Relaxed surfaces of AcScO3 (R-3c)

Miller indices refer to the conventional cell with roughly a = 5.8 Å, c = 14.0 Å. A slab's termination, or an adsorbate's site, needn't be the most stable one. Unless it was free, the lattice is the bulk crystal's, which may come from another functional.

A (10-14) slab (8 Ac, 24 O and 8 Sc atoms), relaxed in r2SCAN with the first 16 atoms held:
40
Lattice="5.8431 0 0 0 8.2153 0 0 0 26.9375" pbc="T T F"
Ac 0 1.813 12.025
O 2.506 1.813 12.025
Sc 2.922 3.867 12.025
Ac 0 5.921 12.025
O 3.337 5.921 12.025
Sc 2.922 7.974 12.025
O 4.59 0.031 13.263
O 1.253 4.138 13.263
O 4.174 3.547 13.674
O 1.669 7.655 13.674
O 0.416 1.765 14.912
Ac 2.922 1.765 14.912
Sc 0 3.819 14.912
Ac 2.922 5.872 14.912
O 5.427 5.872 14.912
Sc 0 7.926 14.912
O 3.894 3.829 8.199
O 1.949 7.937 8.199
O 0.268 1.861 9.224
Ac 2.834 1.864 9.183
Sc 5.631 3.874 9.177
Ac 3.009 5.972 9.183
O 5.575 5.969 9.224
Sc 0.212 7.982 9.177
O 4.141 0.006 10.281
O 1.702 4.113 10.281
O 4.666 3.687 10.902
O 1.177 7.795 10.902
O 1.745 3.998 16.035
O 4.098 8.106 16.035
O 4.624 3.572 16.656
O 1.219 7.68 16.656
O 2.653 1.716 17.713
O 3.19 5.824 17.713
Ac 0.088 1.714 17.754
Sc 2.709 3.812 17.761
Ac 5.755 5.821 17.754
Sc 3.134 7.919 17.761
O 0.973 3.856 18.739
O 4.87 7.964 18.739

A (11-20) slab (8 Ac, 24 O and 8 Sc atoms), relaxed in r2SCAN with the first 16 atoms held:
40
Lattice="5.7749 0 0 -0.1371 8.2142 0 0 0 27.0705" pbc="T T F"
O -0.034 2.054 11.659
Sc 0 0 12.074
Ac 2.853 2.054 12.074
Sc -0.069 4.107 12.074
Ac 2.785 6.161 12.074
O -0.103 6.161 12.49
O 4.121 0.292 13.327
O 1.585 3.815 13.327
O 1.233 0.292 13.743
O 4.473 3.815 13.743
O 2.785 6.161 14.58
Sc 2.887 0 14.996
Ac -0.034 2.054 14.996
Sc 2.819 4.107 14.996
Ac -0.103 6.161 14.996
O 2.853 2.054 15.412
O 0.953 0.057 8.213
O 4.753 4.05 8.213
O 2.785 6.161 8.939
Ac -0.103 6.161 9.065
Ac -0.034 2.054 9.204
Sc 3.013 4.147 9.208
Sc 2.557 8.175 9.208
O 2.853 2.054 9.394
O 1.132 4.325 10.328
O 4.437 7.996 10.328
O 3.956 4.289 10.959
O 1.613 8.032 10.959
O 1.069 4.289 16.111
O 4.501 8.032 16.111
O 4.019 4.325 16.743
O 1.55 7.996 16.743
O -0.034 2.054 17.676
Ac 2.853 2.054 17.867
Sc 0.125 4.147 17.862
Sc 5.444 8.175 17.862
Ac 2.785 6.161 18.005
O -0.103 6.161 18.131
O 3.841 0.057 18.857
O 1.865 4.05 18.857

A (01-15) slab (20 Ac, 60 O and 20 Sc atoms), relaxed in r2SCAN with the first 32 atoms held:
100
Lattice="5.8431 0 0 0 19.2974 0 0 0 28.0908" pbc="T T F"
Sc 2.922 9.444 12.202
Sc 0 19.092 12.202
O 1.253 1.416 12.641
O 4.174 11.065 12.641
Ac 2.922 5.926 12.816
O 5.427 5.926 12.816
Ac 0 15.574 12.816
O 2.506 15.574 12.816
O 4.174 0.787 12.991
O 1.253 10.435 12.991
Sc 2.922 2.408 13.431
Sc 0 12.056 13.431
O 1.669 4.029 13.871
O 4.59 13.677 13.871
Ac 0 8.538 14.045
O 3.337 8.538 14.045
O 0.416 18.187 14.045
Ac 2.922 18.187 14.045
O 4.59 3.4 14.22
O 1.669 13.048 14.22
Sc 0 5.021 14.66
Sc 2.922 14.669 14.66
O 1.253 6.642 15.1
O 4.174 16.29 15.1
Ac 0 1.503 15.275
O 2.506 1.503 15.275
Ac 2.922 11.151 15.275
O 5.427 11.151 15.275
O 4.174 6.012 15.449
O 1.253 15.661 15.449
Sc 2.922 7.633 15.889
Sc 0 17.282 15.889
O 0.562 19.24 7.853
O 2.515 5.471 8.021
Ac 0.178 5.38 8.179
O 3.982 9.708 8.212
Sc 0.152 1.636 8.612
Sc 2.925 11.288 8.702
O 4.802 3.309 8.815
O 1.178 12.267 8.906
O 0.454 7.609 9.096
Ac 2.975 7.756 9.218
Ac 5.829 17.479 9.227
O 1.766 2.52 9.294
O 3.451 17.731 9.318
Sc 3.03 4.175 9.58
O 4.276 12.333 9.638
Sc 0.058 13.73 9.815
O 1.289 15.353 10.073
O 4.283 5.773 10.188
Ac 5.756 10.339 10.2
O 5.43 0.748 10.331
O 2.377 10.168 10.298
Ac 2.938 0.593 10.458
O 1.27 5.171 10.488
O 4.383 14.962 10.632
Sc 2.949 16.445 10.81
Sc 0.026 6.854 11.016
O 1.538 18.02 11.343
O 4.564 8.417 11.393
O 3.374 3.321 11.547
Ac 0.01 3.346 11.61
O 0.449 12.999 11.616
Ac 2.974 13.097 11.662
O 1.681 7.791 11.801
O 4.499 17.541 11.863
O 4.499 18.833 16.228
O 1.681 9.286 16.289
Ac 2.974 3.98 16.429
O 0.449 4.078 16.475
Ac 0.01 13.731 16.481
O 3.374 13.756 16.544
O 4.564 8.66 16.697
O 1.538 18.355 16.748
Sc 0.026 10.223 17.075
Sc 2.949 0.632 17.28
O 4.383 2.115 17.459
O 1.27 11.906 17.603
Ac 2.938 16.484 17.633
O 2.377 6.909 17.793
O 5.43 16.329 17.76
Ac 5.756 6.738 17.89
O 4.283 11.304 17.903
O 1.289 1.724 18.018
Sc 0.058 3.347 18.276
O 4.276 4.744 18.453
Sc 3.03 12.902 18.511
O 1.766 14.557 18.797
O 3.451 18.644 18.773
Ac 2.975 9.321 18.873
Ac 5.829 18.895 18.864
O 0.454 9.468 18.995
O 1.178 4.81 19.185
O 4.802 13.768 19.276
Sc 2.925 5.789 19.389
Sc 0.152 15.441 19.478
O 3.982 7.369 19.878
Ac 0.178 11.697 19.912
O 2.515 11.606 20.07
O 0.562 17.134 20.238

A (02-21) slab (20 Ac, 60 O and 20 Sc atoms), relaxed in r2SCAN with the first 36 atoms held:
100
Lattice="5.8431 0 0 0 19.0497 0 0 0 28.2506" pbc="T T F"
O 4.59 0.343 11.989
O 1.669 9.868 11.989
Sc 0 8.629 12.258
Sc 2.922 18.154 12.258
O 4.174 7.39 12.526
O 1.253 16.915 12.526
O 0.416 2.564 12.88
Ac 2.922 2.564 12.88
Ac 0 12.089 12.88
O 3.337 12.089 12.88
O 1.253 7.262 13.235
O 4.174 16.787 13.235
Sc 2.922 6.023 13.503
Sc 0 15.548 13.503
O 4.59 4.785 13.771
O 1.669 14.309 13.771
Ac 2.922 9.483 14.125
O 5.427 9.483 14.125
Ac 0 19.008 14.125
O 2.506 19.008 14.125
O 1.669 4.657 14.48
O 4.59 14.182 14.48
Sc 0 3.418 14.748
Sc 2.922 12.943 14.748
O 4.174 2.179 15.016
O 1.253 11.704 15.016
Ac 0 6.878 15.37
O 3.337 6.878 15.37
O 0.416 16.403 15.37
Ac 2.922 16.403 15.37
O 1.253 2.052 15.725
O 4.174 11.577 15.725
Sc 2.922 0.813 15.993
Sc 0 10.338 15.993
O 1.669 9.099 16.261
O 4.59 18.624 16.261
O 3.323 3.018 8.082
Ac 5.653 3.303 8.223
O 1.948 17.907 8.211
O 4.825 8.466 8.31
O 1.377 5.403 8.55
Sc 5.814 6.833 8.713
Sc 2.958 16.324 8.74
O 4.765 15.471 8.912
O 5.425 0.901 9.134
Ac 2.908 0.841 9.186
Ac 5.784 10.441 9.174
O 2.302 10.07 9.333
O 4.48 5.557 9.365
Sc 2.801 4.33 9.643
O 1.599 15.273 9.681
Sc 5.776 13.98 9.869
O 4.409 12.46 9.961
O 1.246 3.042 10.115
Ac 0.126 17.413 10.185
Ac 3.016 7.948 10.328
O 3.456 17.344 10.398
O 0.52 7.548 10.47
O 4.274 3.059 10.729
O 1.325 12.585 10.706
Sc 2.897 11.282 10.864
Sc 5.821 1.682 11.063
O 4.577 9.908 11.209
O 1.673 0.471 11.312
O 2.485 5.121 11.615
Ac 5.835 5.147 11.677
O 5.392 14.565 11.716
Ac 2.898 14.66 11.702
Ac 2.898 4.307 16.549
O 5.392 4.402 16.535
O 2.485 13.845 16.636
Ac 5.835 13.82 16.573
O 1.673 18.495 16.938
O 4.577 9.059 17.041
Sc 5.821 17.285 17.188
Sc 2.897 7.685 17.386
O 1.325 6.381 17.545
O 4.274 15.907 17.522
O 0.52 11.419 17.78
O 3.456 1.622 17.852
Ac 3.016 11.019 17.922
Ac 0.126 1.553 18.065
O 1.246 15.924 18.136
O 4.409 6.507 18.29
Sc 5.776 4.987 18.381
O 1.599 3.693 18.57
Sc 2.801 14.636 18.608
O 2.302 8.897 18.918
O 4.48 13.41 18.886
Ac 5.784 8.525 19.077
Ac 2.908 18.126 19.064
O 5.425 18.066 19.117
O 4.765 3.495 19.338
Sc 2.958 2.643 19.51
Sc 5.814 12.134 19.537
O 1.377 13.564 19.701
O 4.825 10.501 19.941
O 1.948 1.059 20.04
Ac 5.653 15.664 20.027
O 3.323 15.948 20.168
